Relaxed point defects in ZnGa2SiAs4 (I-42m)

Each is one defect in a periodic cell, named by the atoms that it adds and removes. Nearby atoms may have rearranged, and its site needn't be the most stable one. Unless it was free, the lattice is the bulk crystal's, which may come from another functional.

One interstitial Mg atom (As24Ga12MgSi6Zn6), relaxed in r2SCAN:
49
Lattice="2.8187 -8.456 -5.563 2.8187 8.456 -5.563 8.456 -2.8187 5.563" pbc="T T T"
Ga 5.66 -2.847 -8.369
Ga 5.656 2.753 -8.353
Ga 8.503 -0.089 -8.345
As 4.307 -1.381 -6.976
As 4.266 4.216 -6.974
As 7.005 -4.27 -6.891
As 9.937 -1.466 -6.916
As 7.048 1.31 -6.943
Zn 2.898 -2.857 -5.672
Si 5.658 -0.028 -5.583
Si 5.635 5.576 -5.596
Si 5.694 -5.66 -5.518
Zn 8.48 -2.874 -5.522
Zn 8.361 2.701 -5.446
As 9.965 1.313 -4.252
As 9.89 -4.362 -4.178
As 4.263 -4.305 -4.224
As 7.031 -1.384 -4.212
As 12.682 -1.445 -4.243
As 4.297 1.38 -4.245
As 6.976 4.24 -4.173
As 4.293 6.956 -4.238
As 7.049 -6.971 -4.095
Ga 2.826 -0.006 -2.876
Ga 11.267 -2.869 -2.821
Ga 5.6 -2.804 -2.82
Ga 8.483 -0.004 -2.787
Ga 5.609 2.825 -2.748
Ga 8.289 -5.271 -2.462
As 10.072 4.205 -1.645
As 9.829 -7.096 -1.385
As 4.111 -1.485 -1.446
As 9.833 -1.479 -1.398
As 7.153 1.5 -1.373
As 1.575 1.353 -1.29
As 6.753 -4.011 -1.073
Si 8.637 3.055 -0.168
Zn 5.516 -0.056 -0.145
Si 8.503 -8.526 -0.036
Si 8.419 -2.758 -0.007
Zn 0.027 -0.072 -0.044
Zn 11.241 -0.011 -0.025
As 9.914 -4.166 1.171
As 9.806 1.478 1.313
As 7.098 -1.356 1.362
Mg 6.959 1.466 1.45
Ga 8.639 -5.67 2.578
Ga 5.683 -2.823 2.721
Ga 8.606 -0.096 2.926

One interstitial Mg atom (As24Ga12MgSi6Zn6, charge +1, atomic moments summing to 0.5 μB), relaxed in r2SCAN:
49
Lattice="2.8187 -8.456 -5.563 2.8187 8.456 -5.563 8.456 -2.8187 5.563" pbc="T T T"
Ga 5.662 -2.831 -8.354
Ga 5.654 2.792 -8.353
Ga 8.47 -0.057 -8.328
As 4.3 -1.378 -6.956
As 4.259 4.235 -6.956
As 7.024 -4.269 -6.916
As 9.92 -1.418 -6.917
As 7.036 1.352 -6.936
Zn 2.88 -2.827 -5.623
Si 5.662 -0.012 -5.582
Si 5.624 5.592 -5.582
Zn 2.838 8.417 -5.557
Si 5.693 -5.643 -5.547
Zn 8.474 -2.855 -5.55
Zn 8.4 2.757 -5.494
As 7.036 -7.01 -4.156
As 4.275 -4.299 -4.235
As 9.921 -4.32 -4.203
As 7.03 -1.382 -4.221
As 12.673 -1.398 -4.23
As 9.94 1.347 -4.239
As 4.29 1.374 -4.244
As 6.996 4.26 -4.196
As 4.288 6.975 -4.222
Ga 2.836 -0.011 -2.862
Ga 5.619 -2.814 -2.834
Ga 11.297 -2.839 -2.799
Ga 8.486 -0.013 -2.805
Ga 5.622 2.826 -2.785
Ga 8.314 -5.44 -2.583
As 9.979 4.237 -1.528
As 9.845 -7.087 -1.374
As 4.121 -1.51 -1.448
As 9.841 -1.464 -1.393
As 7.138 1.483 -1.389
As 1.564 1.349 -1.288
As 6.902 -4.082 -1.209
Zn 5.532 -0.104 -0.166
Si 8.595 2.954 -0.112
Si 8.479 -8.491 -0.018
Si 8.458 -2.78 -0.015
Zn 11.265 -0.015 -0.03
As 9.874 -4.183 1.25
As 9.829 1.455 1.332
As 7.106 -1.403 1.355
Mg 6.962 1.388 1.415
Ga 8.554 -5.654 2.672
Ga 5.646 -2.808 2.747
Ga 8.609 -0.108 2.913

One interstitial B atom (As24BGa12Si6Zn6, charge +3), loosely relaxed in r2SCAN:
49
Lattice="2.8187 -8.456 -5.563 2.8187 8.456 -5.563 8.456 -2.8187 5.563" pbc="T T T"
Ga 5.837 -2.775 -8.287
Ga 8.432 -0.025 -8.317
As 4.356 -1.271 -7.01
As 9.951 -1.378 -6.917
As 6.987 1.381 -6.941
As 4.243 4.301 -6.913
As 7.065 -4.306 -6.84
Si 5.573 -5.669 -5.602
Zn 8.34 -2.648 -5.609
Zn 2.979 2.685 -5.644
Zn 8.42 2.802 -5.574
Si 11.236 0.018 -5.5
Si 5.659 0.059 -5.497
As 6.922 -7.1 -4.307
As 4.194 -4.245 -4.334
As 12.699 -1.308 -4.252
As 9.877 1.403 -4.209
As 6.997 4.237 -4.211
As 4.301 7.016 -4.245
As 6.989 -1.33 -4.144
As 4.272 1.362 -4.125
As 10.09 -4.408 -3.935
Ga 8.202 -5.689 -2.871
Ga 5.573 -2.844 -2.851
Ga 2.812 -5.584 -2.785
Ga 2.799 -0.095 -2.837
Ga 8.456 0.047 -2.765
Ga 5.675 2.824 -2.752
Ga 8.443 5.587 -2.799
Ga 11.346 -2.59 -2.737
B 11.084 -5.747 -2.649
As 9.733 -7.199 -1.601
As 7.007 -4.215 -1.406
As 4.176 -1.493 -1.406
As 1.448 1.346 -1.384
As 9.862 4.198 -1.389
As 9.778 -1.398 -1.305
As 7.082 1.445 -1.331
Zn 11.274 -5.628 -0.253
Si 8.432 -2.892 -0.059
Zn 5.61 -0.038 -0.082
Si 8.49 2.835 -0.056
Si 2.841 -2.831 0
Zn 11.258 5.607 0.007
As 9.838 -4.268 1.231
As 7.01 -1.548 1.243
As 9.614 1.639 1.704
Ga 8.468 -5.638 2.744
Ga 8.406 -0.303 2.731

One interstitial B atom (As24BGa12Si6Zn6, charge +1), loosely relaxed in r2SCAN:
49
Lattice="2.8187 -8.456 -5.563 2.8187 8.456 -5.563 8.456 -2.8187 5.563" pbc="T T T"
Ga 5.706 -2.776 -8.325
As 7.058 -4.244 -6.909
As 4.309 -1.367 -6.906
As 9.932 -1.355 -6.895
As 7.065 1.383 -6.938
As 4.257 4.231 -6.942
Si 5.68 -5.663 -5.626
Zn 2.857 -2.804 -5.558
Zn 8.5 -2.809 -5.552
Si 5.7 0 -5.567
Si 11.29 0.009 -5.51
Zn 2.857 2.805 -5.549
Si 5.607 5.57 -5.549
As 4.313 -4.322 -4.253
As 7.125 -6.994 -4.228
As 9.954 -4.207 -4.174
As 7.046 -1.38 -4.199
As 12.684 -1.371 -4.202
As 4.316 1.357 -4.214
As 9.897 1.382 -4.179
As 7.041 4.261 -4.187
As 4.31 7.03 -4.227
Ga 2.771 0.024 -2.852
Ga 5.702 -8.471 -2.784
Ga 2.855 -5.642 -2.79
Ga 8.57 -5.612 -2.764
Ga 5.678 -2.883 -2.844
Ga 8.491 -0.038 -2.763
Ga 5.635 2.825 -2.767
Ga 11.339 -2.791 -2.75
As 4.052 -1.607 -1.524
As 7.088 -4.197 -1.375
As 1.453 1.454 -1.397
As 9.836 -7.065 -1.289
As 9.872 -1.441 -1.341
As 7.125 1.45 -1.29
As 9.85 4.205 -1.347
Zn 5.382 -0.269 -0.187
Si 8.452 -2.804 -0.057
Zn 5.658 -5.631 0.004
Zn 0.029 0.013 -0.018
Si 8.482 2.819 0.095
B 6.691 1.012 0.907
As 9.793 -4.177 1.317
As 7.107 -1.364 1.332
As 9.931 1.469 1.374
Ga 8.46 -5.622 2.793
Ga 5.646 -2.79 2.808
Ga 8.461 0.131 2.77

One interstitial B atom (As24BGa12Si6Zn6, charge -1), loosely relaxed in r2SCAN:
49
Lattice="2.8187 -8.456 -5.563 2.8187 8.456 -5.563 8.456 -2.8187 5.563" pbc="T T T"
Ga 5.621 2.773 -8.355
Ga 8.428 0.015 -8.298
Ga 5.728 -2.893 -8.161
As 4.274 4.291 -6.982
As 4.289 -1.34 -6.902
As 9.948 -1.235 -6.903
As 6.993 1.4 -6.867
As 7.074 -4.298 -6.76
Zn 8.328 -2.485 -5.636
Si 5.618 -5.686 -5.531
Si 5.608 0.038 -5.521
Zn 8.42 2.811 -5.469
Si 5.592 5.618 -5.524
Zn 13.962 -2.909 -5.369
As 9.648 -3.908 -4.299
As 6.969 -7.009 -4.17
As 4.21 -4.307 -4.25
As 12.559 -1.35 -4.157
As 4.178 1.348 -4.218
As 6.96 4.272 -4.153
As 6.899 -1.307 -4.127
As 9.82 1.332 -4.143
As 4.234 6.951 -4.111
Ga 8.411 -5.498 -2.92
Ga 5.582 -2.885 -2.768
Ga 11.224 -2.821 -2.772
Ga 2.792 -0.102 -2.773
Ga 5.537 2.808 -2.789
Ga 11.149 2.804 -2.753
Ga 8.384 0.04 -2.698
Ga 8.41 5.673 -2.726
As 10.432 -6.637 -2.234
As 7.04 -4.254 -1.335
As 4.186 -1.496 -1.314
As 9.754 -1.474 -1.343
As 6.951 1.477 -1.334
As 9.741 4.195 -1.293
As 1.458 1.208 -1.164
Zn 11.361 -0.076 -0.201
Zn 11.269 -5.662 -0.103
Si 8.587 -8.222 -0.019
Si 8.422 -2.875 0.007
Zn 5.605 -0.004 0.05
Si 8.098 3.062 -0.001
As 9.775 -4.29 1.333
As 7.089 -1.493 1.361
As 10.287 1.017 1.607
B 8.685 2.135 1.611
Ga 8.648 -0.324 2.842

One interstitial B atom (As24BGa12Si6Zn6, charge -3), loosely relaxed in r2SCAN:
49
Lattice="2.8187 -8.456 -5.563 2.8187 8.456 -5.563 8.456 -2.8187 5.563" pbc="T T T"
Ga 5.256 -2.889 -8.523
Ga 8.346 -0.042 -8.357
As 6.876 -4.155 -7.037
As 4.483 4.155 -7.015
As 4.222 -1.383 -6.867
As 9.837 -1.318 -6.899
As 6.973 1.314 -6.865
Zn 3.252 2.356 -5.778
Si 5.653 -5.614 -5.647
Zn 8.218 -2.662 -5.588
Si 11.194 0.046 -5.47
Zn 8.39 2.76 -5.466
Si 5.629 5.601 -5.55
Si 5.63 -0.074 -5.445
As 4.321 -4.253 -4.284
As 6.925 -7.009 -4.19
As 9.599 -4.099 -4.209
As 12.617 -1.375 -4.186
As 4.146 6.943 -4.245
As 7.018 4.317 -4.147
As 7.086 -1.224 -4.022
As 4.351 1.291 -4.05
As 9.853 1.371 -4.046
Ga 2.979 -5.684 -2.88
Ga 11.234 -2.942 -2.842
Ga 5.641 -2.766 -2.793
Ga 8.343 -5.6 -2.712
Ga 2.723 0.002 -2.737
Ga 5.606 2.924 -2.716
Ga 11.135 2.724 -2.431
Ga 8.753 0.292 -2.102
As 1.368 1.565 -1.442
As 9.729 -7.069 -1.305
As 6.957 -4.205 -1.267
As 9.874 -1.724 -1.301
As 4.138 -1.44 -1.333
As 9.662 4.266 -1.261
As 6.935 1.605 -1.202
As 10.184 1.252 -0.156
Zn 5.58 0.001 0.033
Zn 11.179 -5.608 0.055
Si 8.421 -2.914 0.096
Si 8.256 2.946 0.291
As 7.135 -1.373 1.357
As 9.719 -4.283 1.526
B 9.307 1.902 1.556
Ga 8.502 0.32 2.621
Ga 5.659 -2.692 2.825
Zn 8.427 -2.765 5.499

One interstitial B atom (As24BGa12Si6Zn6, charge -2, atomic moments summing to 0.5 μB), loosely relaxed in r2SCAN:
49
Lattice="2.8187 -8.456 -5.563 2.8187 8.456 -5.563 8.456 -2.8187 5.563" pbc="T T T"
Ga 5.3 -2.928 -8.484
Ga 8.371 -0.027 -8.349
As 6.896 -4.175 -6.996
As 4.446 4.237 -7.004
As 4.226 -1.366 -6.887
As 9.854 -1.327 -6.898
As 6.978 1.348 -6.875
Zn 3.336 2.409 -5.778
Si 5.646 -5.609 -5.602
Zn 8.286 -2.705 -5.598
Si 5.621 -0.039 -5.482
Si 11.207 0.043 -5.493
Zn 8.398 2.792 -5.482
Si 5.635 5.635 -5.515
As 4.299 -4.235 -4.251
As 6.943 -6.989 -4.17
As 9.647 -4.114 -4.203
As 12.608 -1.368 -4.19
As 4.157 6.957 -4.205
As 7.037 -1.3 -4.1
As 9.847 1.371 -4.089
As 7.007 4.299 -4.133
As 4.356 1.279 -4.043
Ga 2.919 -5.663 -2.864
Ga 11.221 -2.89 -2.812
Ga 5.61 -2.769 -2.751
Ga 8.362 -5.579 -2.71
Ga 2.718 0.017 -2.712
Ga 5.612 2.896 -2.685
Ga 11.173 2.781 -2.582
Ga 8.487 0.102 -2.482
As 1.37 1.564 -1.399
As 9.734 -7.051 -1.299
As 6.979 -4.175 -1.267
As 9.833 -1.605 -1.323
As 4.143 -1.411 -1.305
As 6.992 1.56 -1.215
As 9.705 4.205 -1.234
As 10.063 1.087 -0.091
Zn 11.253 -11.235 -0.038
Zn 11.199 -5.598 0.037
Si 8.409 -2.839 0.089
Zn 5.596 0.024 0.055
Si 8.307 2.892 0.307
As 7.11 -1.369 1.412
As 9.742 -4.222 1.47
B 9.338 1.863 1.619
Ga 8.5 0.305 2.688
Ga 5.661 -2.748 2.848

One interstitial B atom (As24BGa12Si6Zn6, atomic moments summing to 0.5 μB), relaxed in r2SCAN:
49
Lattice="2.8187 -8.456 -5.563 2.8187 8.456 -5.563 8.456 -2.8187 5.563" pbc="T T T"
Ga 5.767 -2.782 -8.288
Ga 8.424 0.023 -8.304
As 7.062 -4.289 -6.87
As 4.311 -1.38 -6.92
As 9.933 -1.328 -6.939
As 7.005 1.417 -6.896
As 4.251 4.304 -6.949
Zn 8.566 -2.856 -5.6
Si 5.673 -0.008 -5.569
Zn 2.872 2.809 -5.611
Si 5.605 -5.589 -5.524
Zn 8.459 2.839 -5.527
Si 5.626 5.615 -5.545
As 7.06 -1.424 -4.273
As 9.925 -4.296 -4.163
As 4.237 -4.206 -4.213
As 12.69 -1.362 -4.232
As 4.276 1.345 -4.245
As 9.964 1.405 -4.234
As 7.03 4.295 -4.174
As 4.295 7.037 -4.21
As 6.917 -6.896 -4.111
Ga 8.559 -0.08 -2.917
Ga 2.815 -5.603 -2.785
Ga 5.681 -2.819 -2.803
Ga 11.357 -2.838 -2.812
Ga 2.8 0.025 -2.806
Ga 5.591 2.809 -2.806
Ga 8.473 -5.59 -2.728
As 7.167 1.361 -1.536
As 9.871 -7.062 -1.361
As 4.137 -1.499 -1.421
As 9.911 -1.446 -1.422
As 7.078 -4.155 -1.323
As 1.488 1.4 -1.271
As 9.718 4.146 -1.305
Si 8.512 -2.756 -0.063
Zn 5.21 0.134 -0.122
Zn 11.222 5.562 -0.053
Si 8.503 -8.43 -0.007
Zn 11.254 -5.58 0.004
Si 8.179 2.326 0.402
B 7.124 0.65 0.493
As 9.799 -4.141 1.342
As 7.259 -1.261 1.303
As 10.052 1.414 1.457
Ga 8.404 -5.53 2.828
Ga 5.707 -2.752 2.793
Ga 8.64 0.052 2.889

One interstitial B atom (As24BGa12Si6Zn6, charge +2, atomic moments summing to 0.6 μB), loosely relaxed in r2SCAN:
49
Lattice="2.8187 -8.456 -5.563 2.8187 8.456 -5.563 8.456 -2.8187 5.563" pbc="T T T"
Ga 5.736 -2.738 -8.279
As 7.109 1.392 -6.963
As 7.108 -4.2 -6.876
As 4.335 -1.326 -6.867
As 9.948 -1.345 -6.856
As 4.183 4.151 -6.926
Zn 2.874 -8.431 -5.556
Si 5.797 -5.69 -5.628
Si 5.741 0.04 -5.556
Zn 2.896 -2.766 -5.522
Zn 8.523 -2.772 -5.485
Si 11.303 0.026 -5.485
Zn 2.81 2.788 -5.475
Si 5.532 5.474 -5.519
As 4.373 -4.38 -4.288
As 7.308 -7.014 -4.205
As 12.708 -1.356 -4.196
As 7.072 -1.315 -4.155
As 4.377 1.403 -4.177
As 9.9 1.399 -4.157
As 7.067 4.25 -4.178
As 4.341 7.038 -4.217
As 9.995 -4.167 -4.128
Ga 5.729 -2.919 -2.925
Ga 2.76 0.072 -2.928
Ga 5.772 -8.473 -2.793
Ga 2.876 -5.638 -2.78
Ga 8.608 -5.524 -2.671
Ga 11.369 -2.747 -2.711
Ga 8.485 0.033 -2.676
Ga 5.695 2.837 -2.677
As 3.702 -1.97 -1.858
As 1.523 1.438 -1.369
As 9.882 4.28 -1.386
As 7.064 -4.152 -1.343
As 9.868 -1.412 -1.316
As 9.868 -7.03 -1.243
As 7.159 1.506 -1.122
Zn 5.02 -0.718 -0.549
Si 8.407 -2.711 -0.051
Zn 5.671 -5.645 0.01
Si 8.586 2.962 0.108
B 6.196 0.546 0.445
As 9.74 -4.118 1.295
As 7.092 -1.17 1.355
As 9.941 1.535 1.417
Ga 8.474 -5.612 2.8
Ga 5.635 -2.711 2.773
Ga 8.568 0.162 2.902

One interstitial Al atom (AlAs24Ga12Si6Zn6, charge +3), relaxed in r2SCAN:
49
Lattice="2.8187 -8.456 -5.563 2.8187 8.456 -5.563 8.456 -2.8187 5.563" pbc="T T T"
Ga 5.77 -2.744 -8.257
As 7.039 -4.279 -6.884
As 4.256 -1.392 -6.909
As 9.863 -1.323 -6.91
As 7.001 1.381 -6.933
As 4.263 4.285 -6.936
Zn 2.818 -8.424 -5.557
Zn 8.449 -2.776 -5.564
Si 5.637 0.014 -5.59
Zn 2.883 2.83 -5.582
Zn 8.443 2.794 -5.586
Si 5.632 5.639 -5.56
Si 5.655 -5.645 -5.535
Zn 2.846 -2.856 -5.549
As 7.03 -7.007 -4.191
As 4.287 -4.274 -4.205
As 9.863 -4.215 -4.197
As 6.957 -1.383 -4.228
As 12.679 -1.322 -4.22
As 4.229 1.326 -4.219
As 9.923 1.4 -4.235
As 7.014 4.248 -4.23
As 4.271 7.03 -4.237
Ga 11.412 -2.867 -2.887
Ga 8.455 -0.002 -2.943
Ga 5.52 2.868 -2.884
Ga 5.62 -8.43 -2.796
Ga 2.836 -5.61 -2.77
Ga 8.464 -5.639 -2.776
Ga 5.635 -2.836 -2.777
Ga 2.812 -0.031 -2.767
Ga 11.271 2.82 -2.779
Ga 8.313 5.591 -2.678
As 7.06 -4.229 -1.376
As 4.197 -1.472 -1.369
As 9.804 -1.509 -1.393
As 7.11 1.5 -1.383
As 9.861 4.242 -1.373
As 9.816 -7.059 -1.331
As 1.492 1.428 -1.334
Si 8.457 -8.449 0.001
Si 8.464 -2.955 0.005
Zn 5.563 -0.014 -0.003
Al 8.459 -0.009 -0.004
Si 8.456 2.953 0.003
As 9.863 -4.242 1.367
As 7.114 -1.518 1.388
As 9.8 1.516 1.39
Ga 8.457 -0.008 2.941

One interstitial Al atom (AlAs24Ga12Si6Zn6, charge +1), relaxed in r2SCAN:
49
Lattice="2.8187 -8.456 -5.563 2.8187 8.456 -5.563 8.456 -2.8187 5.563" pbc="T T T"
Ga 5.663 -2.786 -8.334
Ga 8.454 -0.001 -8.327
As 4.245 4.284 -6.951
As 7.014 -4.254 -6.928
As 4.267 -1.343 -6.947
As 9.906 -1.349 -6.915
As 7.011 1.401 -6.935
Si 5.654 -5.612 -5.566
Zn 8.446 -2.793 -5.589
Si 5.641 0.02 -5.585
Si 5.603 5.635 -5.571
Zn 14.062 -2.835 -5.539
Zn 8.403 2.813 -5.519
As 4.249 -4.262 -4.257
As 7.002 -6.969 -4.188
As 9.892 -4.211 -4.205
As 7.001 -1.362 -4.234
As 12.652 -1.346 -4.218
As 4.259 1.381 -4.243
As 9.904 1.397 -4.221
As 6.989 4.3 -4.203
As 4.27 7.026 -4.214
Ga 2.791 0.012 -2.85
Ga 2.818 -5.612 -2.795
Ga 5.605 -2.802 -2.844
Ga 11.282 -2.772 -2.78
Ga 8.46 0.003 -2.831
Ga 5.604 2.848 -2.819
Ga 8.347 -5.443 -2.657
As 4.094 -1.499 -1.464
As 9.815 -7.057 -1.377
As 9.821 -1.411 -1.378
As 7.097 1.479 -1.428
As 9.847 4.226 -1.396
As 6.954 -4.082 -1.274
As 1.511 1.37 -1.283
Zn 5.511 -0.086 -0.208
Si 8.457 -8.429 0.01
Zn 11.281 -5.596 -0.045
Si 8.45 -2.759 -0.02
Zn 11.286 0.011 -0.032
Si 8.47 2.845 0.004
As 9.809 -4.166 1.291
As 7.079 -1.402 1.351
Al 6.887 1.31 1.401
As 9.879 1.452 1.36
Ga 8.461 -5.602 2.751
Ga 5.621 -2.787 2.786
Ga 8.595 -0.064 2.885

One interstitial Al atom (AlAs24Ga12Si6Zn6, charge -1), loosely relaxed in r2SCAN:
49
Lattice="2.8187 -8.456 -5.563 2.8187 8.456 -5.563 8.456 -2.8187 5.563" pbc="T T T"
Ga 5.603 -2.741 -8.466
As 6.959 -4.183 -7.07
As 4.209 -1.389 -6.979
As 4.315 4.314 -6.947
As 7.025 1.413 -6.848
As 10.329 -2.08 -5.983
Si 5.599 -5.532 -5.731
Si 5.571 0.017 -5.603
Zn 8.178 -2.87 -5.466
Si 11.286 -0.141 -5.273
As 6.879 -6.909 -4.389
As 4.251 -4.246 -4.273
As 4.233 1.405 -4.264
As 4.253 7.093 -4.269
As 9.858 -4.372 -4.198
As 6.905 -1.301 -4.192
As 9.923 1.4 -4.166
As 7.028 4.306 -4.208
As 12.892 -1.367 -4.111
Ga 11.316 -2.823 -2.939
Ga 5.571 -8.328 -2.822
Ga 8.37 -5.697 -2.843
Ga 5.598 -2.813 -2.798
Ga 2.818 -0.003 -2.845
Ga 8.439 0.032 -2.807
Ga 5.632 2.843 -2.827
Ga 2.931 -5.587 -2.708
Al 7.809 -8.921 -2.271
As 9.7 -7.278 -1.455
As 9.913 -1.442 -1.538
As 1.432 1.477 -1.481
As 7.103 -4.183 -1.414
As 4.176 -1.431 -1.378
As 7.036 1.445 -1.386
As 9.843 4.201 -1.399
Si 8.591 -2.797 -0.163
Zn 11.285 0.017 -0.111
Si 8.426 2.828 -0.061
Zn 11.227 -5.676 -0.042
Zn 5.687 -5.594 0.027
Si 2.82 -2.77 0.014
Zn 5.593 0.009 0.017
As 7.147 -1.532 1.172
As 9.836 1.46 1.239
As 9.834 -4.204 1.274
Ga 8.462 -0.036 2.608
Ga 5.696 -2.766 2.746
Ga 8.483 -5.609 2.787
Zn 8.488 -2.782 5.469

One interstitial Al atom (AlAs24Ga12Si6Zn6, charge -3), relaxed in r2SCAN:
49
Lattice="2.8187 -8.456 -5.563 2.8187 8.456 -5.563 8.456 -2.8187 5.563" pbc="T T T"
Zn 5.713 -0.008 -10.95
Ga 4.883 -2.396 -8.965
Ga 8.43 0.009 -8.303
As 6.866 -4.225 -7.032
As 9.879 -1.361 -6.894
As 4.147 -1.328 -6.885
As 6.974 1.381 -6.888
As 4.201 4.25 -6.902
Zn 8.359 -2.884 -5.73
Zn 2.899 2.7 -5.553
Si 5.769 -5.642 -5.549
Zn 2.818 -2.862 -5.511
Si 5.623 -0.061 -5.547
Si 11.275 -0.004 -5.505
Si 5.591 5.582 -5.527
As 6.959 -1.525 -4.312
As 7.002 -7.07 -4.186
As 4.331 -4.299 -4.202
As 4.279 1.284 -4.21
As 9.851 1.347 -4.186
As 6.975 4.21 -4.196
As 9.775 -3.855 -4.072
As 12.613 -1.371 -4.111
As 4.28 6.894 -4.098
Ga 9.204 -6.208 -3.47
Ga 8.35 -0.126 -2.912
Ga 2.82 -5.603 -2.784
Ga 2.806 -0.077 -2.771
Ga 5.717 -2.947 -2.699
Ga 5.547 2.822 -2.722
Ga 11.197 2.844 -2.749
Ga 11.142 -2.627 -2.561
As 6.926 1.224 -1.593
As 7.26 -4.331 -1.452
As 9.95 4.518 -1.497
As 4.139 -1.594 -1.39
As 9.874 -7.17 -1.291
As 9.661 -1.326 -1.222
As 1.586 1.282 -1.146
Zn 5.509 -0.067 -0.101
Zn 5.694 -5.572 -0.046
Si 8.329 -2.853 0.008
Al 8.119 1.598 0.439
Si 8.9 3.794 0.447
As 9.772 -4.214 1.339
As 7.063 -1.384 1.348
As 10.06 0.906 1.7
Ga 5.569 -2.723 2.693
Ga 8.5 -0.283 3.069

One interstitial Al atom (AlAs24Ga12Si6Zn6, charge -2, atomic moments summing to 0.5 μB), loosely relaxed in r2SCAN:
49
Lattice="2.8187 -8.456 -5.563 2.8187 8.456 -5.563 8.456 -2.8187 5.563" pbc="T T T"
Zn 5.682 -0.009 -11.05
Ga 5.059 -2.45 -8.82
Ga 8.434 0.004 -8.314
As 6.853 -4.195 -7.03
As 9.887 -1.365 -6.907
As 4.141 -1.321 -6.865
As 6.988 1.371 -6.89
As 4.225 4.233 -6.915
Zn 8.359 -2.86 -5.72
Si 5.731 -5.624 -5.56
Zn 2.901 2.684 -5.583
Zn 2.818 -2.855 -5.49
Si 5.633 -0.053 -5.544
Si 11.264 -0.015 -5.5
Si 5.612 5.58 -5.548
As 6.974 -1.498 -4.285
As 6.976 -7.075 -4.223
As 4.317 -4.3 -4.197
As 4.276 1.29 -4.212
As 9.853 1.345 -4.191
As 6.984 4.214 -4.21
As 4.293 6.953 -4.175
As 9.801 -3.917 -4.112
As 12.621 -1.388 -4.137
Ga 9.052 -6.147 -3.325
Ga 8.349 -0.083 -2.883
Ga 2.83 -5.635 -2.789
Ga 2.813 -0.076 -2.782
Ga 11.233 2.803 -2.771
Ga 5.723 -2.947 -2.716
Ga 5.521 2.854 -2.747
Ga 11.156 -2.642 -2.593
As 6.968 1.337 -1.573
As 7.255 -4.335 -1.457
As 9.899 4.383 -1.491
As 4.156 -1.587 -1.407
As 9.873 -7.166 -1.258
As 9.673 -1.347 -1.253
As 1.577 1.31 -1.199
Zn 5.514 -0.037 -0.151
Zn 5.695 -5.585 -0.051
Si 8.344 -2.859 -0.001
Al 7.903 1.507 0.609
Si 9.025 3.759 0.581
As 9.774 -4.207 1.343
As 7.071 -1.385 1.34
As 10.036 0.969 1.621
Ga 5.574 -2.745 2.706
Ga 8.489 -0.24 3.045

One interstitial Al atom (AlAs24Ga12Si6Zn6, atomic moments summing to 0.4 μB), loosely relaxed in r2SCAN:
49
Lattice="2.8187 -8.456 -5.563 2.8187 8.456 -5.563 8.456 -2.8187 5.563" pbc="T T T"
Ga 5.723 -2.795 -8.317
As 4.284 -1.347 -6.954
As 4.253 4.294 -6.962
As 7.025 -4.269 -6.89
As 9.909 -1.336 -6.931
As 7.009 1.398 -6.946
Si 5.595 -5.591 -5.551
Zn 8.456 -2.774 -5.593
Si 5.641 0.023 -5.584
Zn 2.849 2.843 -5.597
Si 5.602 5.637 -5.562
Zn 8.413 2.818 -5.543
As 4.231 1.372 -4.252
As 6.983 -6.943 -4.224
As 4.224 -4.216 -4.249
As 9.918 -4.148 -4.192
As 6.992 -1.37 -4.246
As 12.662 -1.349 -4.227
As 9.894 1.392 -4.221
As 6.988 4.294 -4.207
As 4.273 7.042 -4.215
Ga 5.643 -8.431 -2.788
Ga 2.819 -5.603 -2.81
Ga 5.604 -2.795 -2.82
Ga 11.294 -2.742 -2.753
Ga 2.779 0.006 -2.841
Ga 8.456 -0.017 -2.83
Ga 5.584 2.836 -2.83
Ga 8.455 5.652 -2.766
Ga 8.393 -5.461 -2.713
As 7.092 1.474 -1.466
As 9.831 -7.057 -1.375
As 4.104 -1.478 -1.438
As 7.004 -4.116 -1.312
As 9.818 -1.409 -1.344
As 1.475 1.401 -1.312
As 9.788 4.185 -1.343
Zn 5.512 -0.057 -0.206
Si 8.462 -8.422 0.009
Zn 11.281 -5.576 -0.038
Si 8.47 -2.801 0.005
Zn 11.24 5.615 -0.002
Si 8.395 2.761 0.119
As 9.816 -4.206 1.312
As 7.064 -1.426 1.317
Al 6.87 1.261 1.378
As 9.954 1.465 1.381
Ga 8.419 -5.592 2.776
Ga 8.598 -0.046 2.819

One interstitial Al atom (AlAs24Ga12Si6Zn6, charge +2, atomic moments summing to 0.5 μB), relaxed in r2SCAN:
49
Lattice="2.8187 -8.456 -5.563 2.8187 8.456 -5.563 8.456 -2.8187 5.563" pbc="T T T"
Ga 5.738 -2.759 -8.258
As 7.037 -4.27 -6.894
As 4.261 -1.388 -6.912
As 9.864 -1.335 -6.897
As 6.999 1.382 -6.933
As 4.268 4.285 -6.936
Zn 8.451 -2.793 -5.551
Si 5.634 0.014 -5.583
Zn 2.881 2.832 -5.583
Zn 8.441 2.807 -5.586
Si 5.655 -5.637 -5.544
Zn 2.841 -2.845 -5.549
As 7.021 -7 -4.191
As 4.285 -4.27 -4.208
As 9.89 -4.234 -4.203
As 6.964 -1.382 -4.226
As 12.682 -1.342 -4.233
As 4.238 1.35 -4.229
As 9.921 1.399 -4.24
As 7.009 4.265 -4.236
As 4.27 7.022 -4.215
Ga 11.397 -2.868 -2.868
Ga 8.456 0.002 -2.923
Ga 5.542 2.883 -2.876
Ga 5.626 -8.436 -2.784
Ga 2.829 -5.615 -2.782
Ga 8.471 -5.634 -2.783
Ga 5.635 -2.827 -2.774
Ga 2.824 -0.012 -2.784
Ga 8.336 5.591 -2.682
As 7.068 -4.218 -1.376
As 4.189 -1.459 -1.374
As 9.836 -1.503 -1.409
As 7.073 1.498 -1.403
As 9.847 4.214 -1.366
As 9.817 -7.064 -1.33
As 1.49 1.42 -1.33
Si 8.459 -8.453 0.003
Si 8.46 -2.916 0.005
Si 2.814 -2.806 0.002
Zn 0.006 0.005 -0.002
Zn 5.558 -0.005 -0.002
Al 8.449 -0.011 -0.008
Si 8.458 2.904 0.005
As 9.856 -4.224 1.364
As 7.074 -1.514 1.408
As 9.831 1.496 1.409
Ga 8.455 -5.636 2.781
Ga 8.458 -0.016 2.932
